Relaxed point defects in C3HB2N2 (P-3m1)

Each is one defect in a periodic cell, named by the atoms that it adds and removes. Nearby atoms may have rearranged, and its site needn't be the most stable one. Unless it was free, the lattice is the bulk crystal's, which may come from another functional.

One interstitial H atom (B48C72H25N48, charge +1), loosely relaxed in r2SCAN+rVV10:
193
Lattice="7.5197 4.3415 0 0 8.683 0 0 0 21.8607" pbc="T T T"
C 0.002 1.447 0.264
C 1.259 3.618 0.262
C 3.761 3.618 0.262
C 0.001 5.789 0.262
C 2.509 5.786 0.262
C 5.018 5.789 0.262
C 1.258 7.959 0.263
C 3.76 7.96 0.262
C 6.269 7.956 0.262
C 2.509 10.127 0.262
C 5.018 10.131 0.261
C 6.269 12.298 0.262
C 0.003 1.447 1.814
C 1.255 3.617 1.812
C 3.763 3.617 1.812
C 0.003 5.787 1.812
C 2.51 5.788 1.811
C 5.015 5.788 1.812
C 1.257 7.958 1.812
C 3.763 7.958 1.812
C 6.269 7.96 1.812
C 2.51 10.13 1.812
C 5.015 10.129 1.811
C 6.269 12.3 1.812
C 1.255 2.171 2.301
C 0.001 4.341 2.302
C 2.508 4.341 2.299
C 5.014 4.341 2.3
C 1.255 6.511 2.3
C 3.761 6.512 2.301
C 6.267 6.513 2.299
C 0.002 8.682 2.3
C 2.508 8.683 2.3
C 5.014 8.683 2.301
C 3.761 10.853 2.301
C 6.268 10.853 2.299
H 1.255 2.17 3.407
H 0.002 4.342 3.408
H 2.508 4.341 3.405
H 5.014 4.341 3.406
H 1.255 6.511 3.406
H 3.761 6.512 3.407
H 6.268 6.512 3.405
H 0.002 8.682 3.406
H 2.508 8.682 3.406
H 5.015 8.683 3.407
H 3.762 10.853 3.407
H 6.268 10.853 3.405
N 1.256 0.731 6.037
B 0.005 1.454 6.038
B 2.511 1.454 6.038
N 0.003 2.902 6.037
N 2.509 2.902 6.037
N 5.016 2.902 6.037
B 1.258 3.625 6.038
B 3.764 3.625 6.037
B 6.271 3.625 6.037
N 1.256 5.072 6.037
N 3.763 5.072 6.037
N 6.269 5.073 6.037
B 0.004 5.795 6.037
B 2.511 5.795 6.037
B 5.018 5.795 6.037
N 0.003 7.243 6.037
N 2.509 7.243 6.037
N 5.016 7.243 6.037
B 1.258 7.966 6.038
B 3.764 7.966 6.038
B 6.271 7.966 6.038
N 3.763 9.414 6.037
N 6.269 9.414 6.037
B 5.017 10.137 6.038
B 1.217 0.745 9.292
N 2.472 1.468 9.299
B 2.47 2.915 9.292
B 4.977 2.916 9.291
N 1.219 3.639 9.299
N 3.725 3.639 9.298
N 6.232 3.638 9.299
B 1.217 5.087 9.291
B 3.724 5.087 9.291
B 6.23 5.086 9.292
N 2.472 5.809 9.297
N 4.979 5.809 9.299
N 7.485 5.809 9.302
B 2.47 7.257 9.291
B 4.977 7.257 9.291
B 7.484 7.257 9.292
N 1.219 7.98 9.299
N 3.725 7.98 9.297
N 6.232 7.98 9.299
B 3.724 9.428 9.291
B 6.23 9.427 9.291
N 4.978 10.151 9.297
N 7.484 10.151 9.298
B 7.484 11.599 9.292
B 0.034 1.42 12.537
N 2.538 2.868 12.547
B 1.288 3.591 12.535
B 3.793 3.591 12.53
N 1.285 5.038 12.545
N 3.792 5.038 12.546
B 0.033 5.761 12.531
B 2.54 5.761 12.529
B 5.045 5.761 12.537
N 0.032 7.209 12.549
N 2.539 7.209 12.544
B 1.287 7.93 12.534
B 3.793 7.932 12.531
B 6.299 7.933 12.537
N 3.791 9.38 12.544
N 6.298 9.38 12.546
B 2.541 10.103 12.533
B 5.046 10.103 12.529
N 5.045 11.55 12.545
B 6.299 12.272 12.536
N 0.032 2.867 12.564
N 6.299 5.038 12.564
N 5.045 7.208 12.552
N 1.285 9.379 12.56
N 3.758 3.6 15.747
B 3.75 5.045 15.739
B 1.255 5.061 15.737
N 0.003 5.777 15.748
N 2.509 5.773 15.73
B 2.515 7.214 15.736
N 3.764 7.941 15.743
B 3.771 9.386 15.735
B 6.267 9.402 15.74
N 5.016 10.114 15.731
B 5.004 11.555 15.738
B 0.002 2.941 15.83
B 2.512 2.881 15.758
N 1.255 3.605 15.764
B 6.211 5.019 15.824
N 5.01 5.772 15.77
B 0 7.216 15.76
B 5.01 7.224 15.763
N 1.257 7.942 15.768
N 6.27 7.948 15.773
B 1.309 9.36 15.83
N 2.511 10.112 15.765
N 6.265 12.285 15.765
N 0 1.431 16.104
H 7.514 5.769 17.171
H 1.275 2.178 18.462
H 0.006 4.342 18.459
H 2.513 4.341 18.458
H 5.017 4.339 18.459
H 1.26 6.509 18.459
H 3.765 6.511 18.459
H 6.258 6.519 18.459
H 0.007 8.664 18.461
H 2.515 8.68 18.46
H 5.018 8.682 18.459
H 3.767 10.852 18.459
H 6.271 10.851 18.458
C 1.26 2.169 19.579
C 0.006 4.341 19.57
C 2.513 4.34 19.568
C 5.019 4.339 19.57
C 1.259 6.51 19.569
C 3.766 6.51 19.569
C 6.273 6.511 19.576
C 0.005 8.681 19.578
C 2.514 8.681 19.571
C 5.02 8.681 19.569
C 3.766 10.852 19.57
C 6.272 10.852 19.568
C 0.005 2.894 20.059
C 2.513 2.895 20.058
C 1.258 5.063 20.058
C 3.764 5.064 20.058
C 6.27 5.064 20.058
C 0.004 7.233 20.058
C 2.511 7.234 20.057
C 5.017 7.235 20.058
C 1.259 9.404 20.058
C 3.766 9.405 20.058
C 6.271 9.406 20.058
C 5.019 11.575 20.057
C 0.007 2.894 21.611
C 2.511 2.891 21.61
C 1.255 5.065 21.609
C 3.766 5.065 21.609
C 6.272 5.061 21.611
C 0.006 7.236 21.61
C 2.511 7.232 21.609
C 5.015 7.236 21.61
C 1.256 9.406 21.61
C 3.766 9.406 21.609
C 6.271 9.403 21.609
C 5.016 11.577 21.608

One interstitial H atom (B48C72H25N48, charge -1), loosely relaxed in r2SCAN+rVV10:
193
Lattice="7.5197 4.3415 0 0 8.683 0 0 0 21.8607" pbc="T T T"
C 2.506 1.448 0.238
C 1.25 3.619 0.239
C 3.757 3.617 0.239
C 6.266 3.619 0.24
C 2.505 5.788 0.24
C 5.01 5.79 0.241
C 7.517 5.788 0.239
C 1.25 7.96 0.24
C 3.757 7.958 0.239
C 6.265 7.96 0.24
C 5.01 10.132 0.239
C 7.517 10.129 0.24
C 2.504 1.448 1.783
C 1.25 3.618 1.787
C 3.758 3.618 1.787
C 6.264 3.618 1.79
C 2.504 5.788 1.791
C 5.01 5.789 1.791
C 7.517 5.789 1.787
C 1.252 7.96 1.787
C 3.757 7.96 1.788
C 6.263 7.96 1.791
C 5.01 10.131 1.787
C 7.518 10.13 1.791
C 1.247 2.173 2.274
C 3.758 2.173 2.275
C 2.503 4.341 2.28
C 5.009 4.342 2.28
C 7.517 4.342 2.28
C 1.25 6.513 2.28
C 3.756 6.514 2.28
C 6.263 6.513 2.28
C 2.503 8.682 2.275
C 5.008 8.685 2.281
C 7.516 8.683 2.28
C 6.262 10.854 2.28
H 0.003 0.004 3.386
H 1.259 2.165 3.375
H 3.746 2.166 3.377
H 2.504 4.335 3.386
H 5.007 4.339 3.386
H 1.251 6.516 3.385
H 3.756 6.516 3.385
H 6.265 6.512 3.385
H 2.502 8.696 3.377
H 5.004 8.688 3.387
H 7.518 8.682 3.386
H 6.26 10.853 3.386
H 2.495 1.445 4.484
B 2.509 10.127 5.707
B 0.012 1.428 6.136
N 0.005 2.888 6.103
N 2.509 2.916 6.138
B 1.273 3.614 6.135
B 3.745 3.612 6.138
N 3.761 5.07 6.149
B 2.51 5.796 6.135
N 2.51 7.236 6.113
B 6.278 7.95 6.131
B 1.25 7.972 6.139
B 3.771 7.972 6.138
N 1.235 9.39 6.141
N 3.783 9.392 6.141
B 5.006 10.113 6.137
N 5.012 11.572 6.114
B 6.261 12.29 6.136
N 1.255 5.07 6.154
N 6.261 5.056 6.154
B 0.003 5.785 6.15
B 5.016 5.784 6.15
N 5.021 7.227 6.151
N 6.275 9.399 6.15
N 7.516 11.57 6.151
B 1.232 0.735 9.286
N 2.484 1.457 9.31
B 2.483 2.902 9.285
B 4.989 2.904 9.302
N 1.23 3.627 9.314
N 3.738 3.628 9.316
N 6.245 3.628 9.322
B 1.23 5.074 9.305
B 3.736 5.074 9.306
B 6.244 5.076 9.306
N 2.484 5.798 9.322
N 4.991 5.798 9.323
N 7.498 5.798 9.315
B 2.483 7.246 9.302
B 4.989 7.246 9.304
B 7.497 7.245 9.301
N 1.231 7.968 9.317
N 3.737 7.969 9.312
N 6.244 7.969 9.319
B 3.734 9.418 9.282
B 6.241 9.417 9.304
N 4.991 10.14 9.313
N 7.497 10.139 9.323
B 7.497 11.588 9.307
B 0.025 1.436 12.545
B 1.278 3.607 12.545
B 3.784 3.606 12.545
B 0.024 5.777 12.545
B 2.531 5.777 12.545
B 5.038 5.777 12.545
B 1.278 7.948 12.545
B 3.784 7.948 12.545
B 6.291 7.948 12.545
B 2.531 10.119 12.544
B 5.037 10.119 12.545
B 6.291 12.29 12.545
N 0.023 2.883 12.556
N 2.53 2.884 12.557
N 1.276 5.055 12.557
N 3.783 5.054 12.557
N 6.29 5.054 12.557
N 0.023 7.225 12.557
N 2.53 7.225 12.556
N 5.036 7.225 12.557
N 1.277 9.396 12.557
N 3.783 9.395 12.556
N 6.289 9.396 12.557
N 5.036 11.566 12.556
B 1.246 0.726 15.805
N 2.501 1.45 15.808
B 2.499 2.897 15.805
B 5.006 2.897 15.805
N 1.248 3.62 15.808
N 3.754 3.62 15.808
N 6.261 3.62 15.808
B 1.246 5.068 15.805
B 3.752 5.068 15.805
B 6.259 5.068 15.805
N 2.501 5.791 15.808
N 5.008 5.791 15.808
N 7.514 5.791 15.808
B 2.499 7.239 15.805
B 5.006 7.239 15.805
B 7.512 7.238 15.805
N 1.247 7.962 15.808
N 3.754 7.962 15.808
N 6.261 7.962 15.808
B 3.753 9.409 15.805
B 6.259 9.409 15.805
N 5.008 10.132 15.808
N 7.514 10.132 15.808
B 7.512 11.58 15.805
H 1.253 2.171 18.438
H 0.001 4.341 18.439
H 2.507 4.342 18.438
H 5.013 4.341 18.44
H 1.254 6.512 18.44
H 3.761 6.512 18.439
H 6.267 6.511 18.44
H -0.001 8.681 18.438
H 2.507 8.681 18.439
H 5.015 8.681 18.439
H 3.762 10.854 18.438
H 6.267 10.853 18.439
C 1.254 2.17 19.546
C 0.001 4.341 19.547
C 2.507 4.341 19.546
C 5.014 4.341 19.548
C 1.253 6.511 19.548
C 3.761 6.51 19.546
C 6.267 6.511 19.548
C 0.001 8.682 19.545
C 2.507 8.682 19.547
C 5.015 8.682 19.547
C 3.761 10.853 19.546
C 6.268 10.853 19.546
C 1.253 0.723 20.035
C 0 2.894 20.035
C 2.506 2.894 20.035
C 5.013 2.894 20.035
C 1.253 5.065 20.036
C 3.759 5.065 20.037
C 6.266 5.064 20.036
C 2.507 7.235 20.035
C 5.012 7.235 20.036
C 3.76 9.406 20.035
C 6.266 9.406 20.037
C 7.518 11.578 20.036
C 1.253 0.724 21.585
C 2.505 2.894 21.585
C 5.014 2.896 21.585
C 1.253 5.065 21.586
C 3.76 5.063 21.587
C 6.265 5.066 21.586
C 0.001 7.234 21.586
C 2.504 7.235 21.585
C 5.013 7.236 21.586
C 7.519 7.234 21.585
C 3.76 9.404 21.584
C 6.264 9.406 21.587

One interstitial B atom (B49C72H24N48, charge +1), loosely relaxed in r2SCAN+rVV10:
193
Lattice="7.5197 4.3415 0 0 8.683 0 0 0 21.8607" pbc="T T T"
C 0.016 1.43 0.176
C 1.271 3.59 0.206
C 3.779 3.601 0.215
C 0.018 5.77 0.215
C 2.523 5.767 0.213
C 5.028 5.766 0.205
C 1.274 7.938 0.195
C 3.779 7.94 0.205
C 6.282 7.943 0.205
C 2.525 10.109 0.195
C 5.033 10.111 0.213
C 6.288 12.286 0.208
C 0.01 1.432 1.723
C 1.27 3.597 1.787
C 3.779 3.599 1.766
C 0.017 5.766 1.766
C 2.524 5.769 1.764
C 5.029 5.771 1.752
C 1.28 7.938 1.759
C 3.782 7.937 1.753
C 6.282 7.941 1.752
C 2.531 10.105 1.759
C 5.032 10.111 1.764
C 6.285 12.283 1.789
C 1.269 2.132 2.176
C 6.275 6.498 2.234
C 0.034 8.675 2.177
C 2.531 8.66 2.239
C 0.009 4.318 2.262
C 2.527 4.322 2.265
C 5.029 4.331 2.261
C 1.268 6.491 2.255
C 3.777 6.493 2.251
C 5.03 8.663 2.25
C 3.778 10.837 2.257
C 6.286 10.831 2.265
H 6.285 6.493 3.334
H 2.54 8.654 3.35
H 0.084 0.108 3.419
H 1.191 2.034 3.419
H 2.532 4.331 3.372
H 5.018 4.341 3.368
H 1.272 6.492 3.364
H 3.784 6.497 3.358
H 5.03 8.656 3.358
H 7.517 8.663 3.369
H 3.78 10.834 3.365
H 6.28 10.818 3.372
B 0.57 1.112 4.392
N 1.26 9.405 5.642
B 7.282 5.926 5.711
B 2.489 1.507 5.992
B 1.195 7.949 5.995
N 2.417 2.933 6.077
B 1.155 3.67 6.141
B 6.177 3.679 6.147
N 6.15 5.107 6.15
N 2.434 7.269 6.127
N 7.426 7.318 6.138
B 3.692 7.999 6.145
N 3.696 9.452 6.123
N 7.445 11.636 6.081
N 4.929 2.946 6.177
B 3.676 3.661 6.176
N 1.169 5.117 6.176
N 3.668 5.103 6.221
B 2.426 5.819 6.196
B 4.917 5.831 6.211
N 4.93 7.286 6.177
B 6.184 8.026 6.206
N 6.185 9.471 6.219
B 4.944 10.19 6.194
B 7.439 10.181 6.177
N 2.487 1.469 9.345
N 1.233 7.981 9.344
B 1.231 0.746 9.357
B 2.485 2.917 9.364
B 4.992 2.916 9.37
N 1.234 3.639 9.355
N 3.74 3.64 9.361
N 6.247 3.639 9.355
B 1.232 5.087 9.369
B 3.739 5.087 9.371
B 6.247 5.088 9.359
N 2.487 5.81 9.361
N 4.994 5.81 9.359
N 7.501 5.81 9.352
B 2.486 7.258 9.364
B 4.993 7.257 9.368
B 7.498 7.256 9.359
N 3.74 7.981 9.354
N 6.246 7.981 9.358
B 3.739 9.428 9.364
B 6.245 9.428 9.37
N 4.993 10.152 9.361
N 7.5 10.151 9.36
B 7.498 11.599 9.363
B 0.05 1.438 12.593
N 0.048 2.886 12.595
N 2.555 2.886 12.594
B 1.303 3.609 12.594
B 3.809 3.609 12.594
N 1.301 5.057 12.596
N 3.808 5.057 12.596
N 6.315 5.057 12.595
B 0.049 5.78 12.594
B 2.556 5.78 12.595
B 5.063 5.78 12.595
N 0.048 7.227 12.594
N 2.555 7.227 12.595
N 5.062 7.227 12.596
B 1.303 7.95 12.593
B 3.81 7.95 12.594
B 6.316 7.95 12.595
N 1.302 9.398 12.592
N 3.808 9.398 12.595
N 6.314 9.398 12.596
B 2.556 10.121 12.593
B 5.063 10.121 12.595
N 5.061 11.569 12.596
B 6.316 12.292 12.594
B 1.253 0.723 15.834
N 0.001 1.446 15.842
B -0.001 2.894 15.834
B 2.506 2.894 15.834
B 5.013 2.894 15.834
N 1.255 3.617 15.842
N 3.761 3.617 15.842
B 1.253 5.065 15.834
B 3.759 5.065 15.833
B 6.266 5.065 15.834
N 0.001 5.787 15.842
N 2.508 5.788 15.842
N 5.014 5.788 15.841
B 0 7.235 15.834
B 2.506 7.236 15.834
B 5.013 7.235 15.833
N 1.254 7.959 15.843
N 3.761 7.959 15.841
N 6.268 7.958 15.841
B 3.759 9.406 15.834
B 6.266 9.406 15.833
N 2.508 10.13 15.843
N 5.014 10.129 15.842
N 6.268 12.3 15.842
H 1.279 2.155 18.407
H 0.022 4.331 18.41
H 2.523 4.323 18.412
H 5.026 4.315 18.41
H 1.271 6.486 18.415
H 3.778 6.489 18.41
H 6.285 6.492 18.407
H 0.018 8.655 18.408
H 2.534 8.659 18.408
H 5.035 8.666 18.41
H 3.786 10.839 18.416
H 6.283 10.837 18.413
C 1.276 2.152 19.511
C 0.02 4.324 19.515
C 2.526 4.321 19.517
C 5.031 4.319 19.515
C 1.274 6.49 19.519
C 3.781 6.49 19.515
C 6.286 6.493 19.512
C 0.02 8.66 19.512
C 2.529 8.661 19.512
C 5.036 8.663 19.514
C 3.781 10.834 19.52
C 6.286 10.834 19.518
C 0.02 2.877 19.997
C 2.526 2.876 20.005
C 1.272 5.043 20.009
C 3.777 5.044 20.006
C 6.284 5.044 19.997
C 0.019 7.215 20.005
C 2.527 7.215 20.003
C 5.032 7.217 20.004
C 1.274 9.386 19.994
C 3.781 9.386 20.003
C 6.286 9.389 20.007
C 5.034 11.559 20.01
C 0.017 2.879 21.546
C 6.283 5.045 21.547
C 1.273 9.385 21.544
C 2.529 2.874 21.557
C 1.271 5.043 21.562
C 3.777 5.045 21.555
C 0.019 7.216 21.557
C 2.53 7.213 21.553
C 5.032 7.214 21.552
C 3.783 9.387 21.553
C 6.287 9.388 21.556
C 5.032 11.557 21.563

One interstitial B atom (B49C72H24N48, charge -1), loosely relaxed in r2SCAN+rVV10:
193
Lattice="7.5197 4.3415 0 0 8.683 0 0 0 21.8607" pbc="T T T"
C 0.001 1.448 0.257
C 1.255 3.617 0.257
C 3.761 3.619 0.257
C 6.267 3.617 0.257
C 0 5.789 0.257
C 2.507 5.788 0.257
C 5.015 5.788 0.258
C 1.255 7.959 0.257
C 3.76 7.96 0.257
C 6.267 7.958 0.258
C 2.507 10.13 0.257
C 5.015 10.13 0.257
C 0 1.446 1.806
C 2.506 1.446 1.806
C 1.253 3.617 1.806
C 3.759 3.617 1.806
C 6.266 3.617 1.806
C 0 5.787 1.806
C 2.506 5.788 1.806
C 5.013 5.788 1.806
C 1.253 7.959 1.806
C 3.759 7.959 1.806
C 6.266 7.959 1.806
C 5.013 10.129 1.806
C 1.251 2.17 2.296
C 3.758 2.17 2.296
C 2.505 4.341 2.296
C 5.011 4.341 2.295
C 7.518 4.341 2.296
C 1.251 6.512 2.296
C 3.757 6.512 2.296
C 6.265 6.512 2.295
C 2.504 8.683 2.296
C 5.011 8.682 2.296
C 7.518 8.682 2.296
C 6.264 10.853 2.295
H 1.252 2.17 3.401
H 3.758 2.17 3.401
H 2.505 4.341 3.401
H 5.012 4.341 3.4
H 7.519 4.341 3.401
H 1.252 6.512 3.401
H 3.758 6.512 3.401
H 6.265 6.512 3.401
H 2.505 8.683 3.401
H 5.011 8.683 3.401
H 7.518 8.683 3.401
H 6.265 10.854 3.4
N 0.902 0.588 5.976
B 2.154 1.31 5.999
N 2.153 2.758 5.984
N 4.66 2.757 5.967
B 0.901 3.481 6
B 3.408 3.48 5.993
B 5.915 3.481 5.988
N 0.899 4.929 5.979
N 3.406 4.928 5.982
N 5.914 4.929 5.983
B 7.171 5.65 6.006
B 2.154 5.652 5.999
B 4.663 5.65 5.998
N 2.153 7.1 5.988
N 4.661 7.098 5.982
N 7.167 7.099 5.99
B 0.9 7.824 6.006
B 3.408 7.821 5.997
B 5.915 7.822 5.996
N 3.406 9.269 5.978
N 5.912 9.269 5.971
B 4.66 9.993 5.986
B 7.167 9.994 5.986
N 7.165 11.44 5.964
N 0.506 7.987 9.032
N 5.509 3.652 9.114
N 1.75 5.818 9.118
B 1.734 7.275 9.124
N 6.765 10.164 9.122
B 6.781 11.62 9.097
B 4.262 2.934 9.181
N 3.004 3.651 9.198
B 0.495 5.095 9.17
B 2.996 5.096 9.164
B 5.497 5.103 9.177
N 4.243 5.829 9.154
B 4.246 7.278 9.207
N 3 7.997 9.225
N 5.504 8.003 9.205
B 5.509 9.45 9.179
N 4.258 10.169 9.188
B 1.751 2.913 9.279
N 0.493 3.652 9.251
N 6.725 5.834 9.278
B 6.753 7.271 9.254
B 2.993 9.455 9.266
N 1.763 1.489 9.356
B 0.488 0.722 9.631
B 7.406 4.732 11.225
B 6.993 12.244 12.308
B 0.776 1.453 12.578
N 0.755 2.9 12.612
B 2.007 3.602 12.629
B 4.505 3.577 12.612
N 4.514 5.041 12.645
B 0.753 5.773 12.642
B 7.022 7.95 12.632
N 7.011 9.385 12.619
B 5.752 10.11 12.618
N 5.73 11.534 12.571
N 3.251 2.868 12.654
N 2.006 5.043 12.665
N 7.025 5.081 12.741
B 3.256 5.762 12.666
B 5.738 5.792 12.699
N 0.759 7.197 12.674
N 3.256 7.205 12.732
N 5.756 7.225 12.698
B 1.997 7.925 12.714
B 4.499 7.942 12.697
N 2.018 9.379 12.749
N 4.504 9.378 12.686
B 3.253 10.1 12.68
B 0.366 7.353 15.839
B 5.381 11.695 15.846
N 0.369 1.564 15.865
B 0.367 3.011 15.855
B 2.874 3.012 15.858
N 1.622 3.735 15.868
N 4.129 3.736 15.868
B 1.619 5.183 15.856
B 4.126 5.183 15.861
B 6.635 5.182 15.851
N 0.367 5.905 15.863
N 2.874 5.906 15.875
N 5.382 5.906 15.869
B 2.872 7.354 15.861
B 5.38 7.354 15.863
N 1.621 8.077 15.867
N 4.128 8.077 15.878
N 6.635 8.076 15.87
B 1.621 9.524 15.851
B 4.127 9.525 15.861
B 6.633 9.525 15.854
N 2.876 10.249 15.877
N 5.381 10.248 15.867
N 6.635 12.419 15.858
H 1.259 2.17 18.459
H 0.005 4.341 18.46
H 2.512 4.341 18.459
H 5.019 4.341 18.459
H 1.258 6.512 18.459
H 3.765 6.511 18.46
H 6.272 6.511 18.459
H 0.005 8.682 18.459
H 2.512 8.682 18.46
H 5.018 8.682 18.46
H 3.765 10.853 18.46
H 6.272 10.853 18.459
C 1.259 2.171 19.565
C 0.006 4.341 19.565
C 2.512 4.341 19.565
C 5.019 4.341 19.565
C 1.259 6.512 19.565
C 3.766 6.512 19.565
C 6.272 6.512 19.565
C 0.006 8.683 19.565
C 2.512 8.682 19.565
C 5.019 8.683 19.565
C 3.766 10.853 19.565
C 6.272 10.853 19.564
C 0.004 2.894 20.054
C 2.511 2.894 20.055
C 1.258 5.065 20.055
C 3.764 5.065 20.055
C 6.271 5.065 20.055
C 0.004 7.236 20.055
C 2.511 7.236 20.055
C 5.018 7.236 20.055
C 1.258 9.407 20.055
C 3.764 9.407 20.055
C 6.271 9.407 20.055
C 5.018 11.578 20.055
C 0.003 2.895 21.603
C 2.51 2.893 21.603
C 1.255 5.064 21.604
C 3.763 5.066 21.603
C 6.27 5.064 21.603
C 0.003 7.236 21.603
C 2.51 7.234 21.603
C 5.015 7.235 21.603
C 1.255 9.406 21.604
C 3.763 9.406 21.604
C 6.27 9.405 21.604
C 5.015 11.577 21.603

One interstitial B atom (B49C72H24N48, charge -3), loosely relaxed in r2SCAN+rVV10:
193
Lattice="7.5197 4.3415 0 0 8.683 0 0 0 21.8607" pbc="T T T"
C 0.001 1.449 0.239
C 2.506 1.446 0.239
C 1.256 3.617 0.239
C 3.761 3.62 0.239
C 6.266 3.617 0.239
C 0 5.79 0.239
C 2.506 5.788 0.238
C 5.016 5.788 0.239
C 1.255 7.959 0.239
C 3.76 7.961 0.239
C 6.266 7.958 0.239
C 5.016 10.13 0.239
C 0.001 1.447 1.788
C 2.508 1.447 1.788
C 1.254 3.618 1.788
C 3.761 3.618 1.788
C 6.268 3.618 1.788
C 0.001 5.788 1.788
C 2.508 5.789 1.788
C 5.014 5.789 1.788
C 1.254 7.959 1.788
C 3.761 7.959 1.788
C 6.267 7.959 1.788
C 5.014 10.13 1.788
C 0 0.001 2.281
C 1.253 2.171 2.28
C 3.76 2.171 2.28
C 0 4.342 2.28
C 2.506 4.342 2.279
C 5.013 4.342 2.28
C 1.253 6.513 2.279
C 3.76 6.513 2.28
C 6.266 6.513 2.28
C 2.506 8.683 2.279
C 5.013 8.683 2.28
C 6.266 10.854 2.28
H 1.252 2.171 3.383
H 3.76 2.172 3.383
H 0 4.341 3.384
H 2.507 4.342 3.383
H 5.014 4.342 3.384
H 7.519 4.342 3.384
H 1.253 6.513 3.383
H 3.76 6.512 3.384
H 6.267 6.512 3.383
H 2.506 8.683 3.383
H 5.014 8.683 3.383
H 6.266 10.855 3.383
N 1.195 0.757 5.981
B 2.447 1.479 5.999
N 2.447 2.928 5.961
N 4.953 2.928 5.973
B 1.194 3.65 5.995
B 3.702 3.65 6.005
N 1.195 5.099 5.961
N 3.701 5.098 5.989
N 6.208 5.099 6.002
B 2.451 5.821 6.005
B 4.958 5.82 6.045
N 2.449 7.269 5.973
N 4.955 7.27 5.989
N 7.461 7.271 5.971
B 1.195 7.993 6.016
B 3.704 7.992 6.005
B 6.209 7.993 6.004
N 3.701 9.44 5.961
N 6.207 9.441 5.962
B 4.955 10.166 5.996
B 7.462 10.166 6.001
N 7.462 11.611 5.984
B 6.208 3.654 6.054
B 7.459 5.821 6.051
B 1.065 0.836 9.139
N 2.343 1.546 9.114
B 4.863 2.993 9.139
N 1.091 3.716 9.123
N 6.087 3.698 9.078
B 1.085 5.159 9.15
N 7.36 5.897 9.081
B 7.353 7.309 9.14
N 1.075 8.056 9.127
N 4.842 10.214 9.123
N 7.35 10.215 9.115
B 7.322 11.677 9.14
B 2.346 2.995 9.162
N 3.594 3.714 9.184
B 3.603 5.175 9.225
N 2.331 5.889 9.157
B 2.32 7.339 9.168
B 4.836 7.308 9.226
N 6.095 8.049 9.186
N 3.583 8.054 9.158
B 3.588 9.498 9.15
B 6.095 9.489 9.162
N 4.826 5.89 9.279
B 6.118 5.148 9.693
B 6.638 4.844 11.37
B 0.13 1.311 12.475
B 6.448 12.255 12.473
N 0.153 2.825 12.661
N 2.647 2.8 12.721
B 1.385 3.524 12.713
B 3.908 3.512 12.682
N 3.891 4.965 12.702
B 5.162 5.702 12.721
N 5.166 7.172 12.706
B 6.432 7.885 12.682
N 6.42 9.333 12.721
B 5.159 10.062 12.715
N 5.148 11.479 12.667
N 1.405 4.977 12.773
B 0.159 5.723 12.793
B 2.66 5.691 12.752
N 2.674 7.14 12.82
B 3.922 7.876 12.753
N 3.911 9.319 12.773
B 2.642 10.027 12.792
N 0.174 7.138 12.904
B 1.414 7.866 12.875
N 1.425 9.306 12.899
N 6.359 5.01 13.066
B 0.114 2.838 15.825
B 6.38 5.014 15.774
B 0.112 7.185 15.8
B 1.366 9.356 15.797
B 5.131 11.529 15.829
N 0.114 1.396 15.851
B 2.623 2.844 15.854
N 1.369 3.565 15.889
N 3.877 3.568 15.885
B 1.365 5.012 15.861
B 3.875 5.015 15.855
N 0.114 5.734 15.891
N 2.62 5.737 15.906
N 5.126 5.738 15.877
B 2.616 7.187 15.861
B 5.126 7.183 15.854
N 1.367 7.908 15.876
N 3.874 7.909 15.905
N 6.381 7.905 15.883
B 3.874 9.358 15.86
B 6.381 9.353 15.856
N 2.624 10.081 15.888
N 5.129 10.078 15.891
N 6.381 12.249 15.855
H 1.257 2.169 18.439
H 0.003 4.341 18.44
H 2.51 4.34 18.44
H 5.018 4.341 18.439
H 1.255 6.513 18.439
H 3.763 6.511 18.441
H 6.27 6.51 18.439
H 0.003 8.682 18.439
H 2.508 8.682 18.439
H 5.017 8.682 18.44
H 3.763 10.853 18.44
H 6.271 10.853 18.439
C 1.257 2.169 19.542
C 0.004 4.34 19.543
C 2.51 4.34 19.542
C 5.017 4.34 19.542
C 1.257 6.511 19.542
C 3.764 6.511 19.543
C 6.27 6.511 19.542
C 0.004 8.682 19.542
C 2.51 8.682 19.542
C 5.017 8.682 19.542
C 3.764 10.853 19.543
C 6.27 10.853 19.542
C 0.002 2.893 20.035
C 2.509 2.894 20.035
C 1.256 5.065 20.035
C 3.762 5.064 20.035
C 6.269 5.064 20.035
C 0.002 7.235 20.035
C 2.509 7.235 20.035
C 5.016 7.235 20.035
C 1.256 9.406 20.035
C 3.762 9.406 20.035
C 6.269 9.406 20.035
C 5.016 11.577 20.035
C 0.003 2.895 21.583
C 2.51 2.893 21.584
C 1.254 5.064 21.584
C 3.763 5.066 21.584
C 6.27 5.064 21.583
C 0.003 7.237 21.583
C 2.51 7.234 21.584
C 5.014 7.234 21.583
C 1.255 9.405 21.583
C 3.763 9.407 21.584
C 6.27 9.405 21.584
C 5.014 11.576 21.583
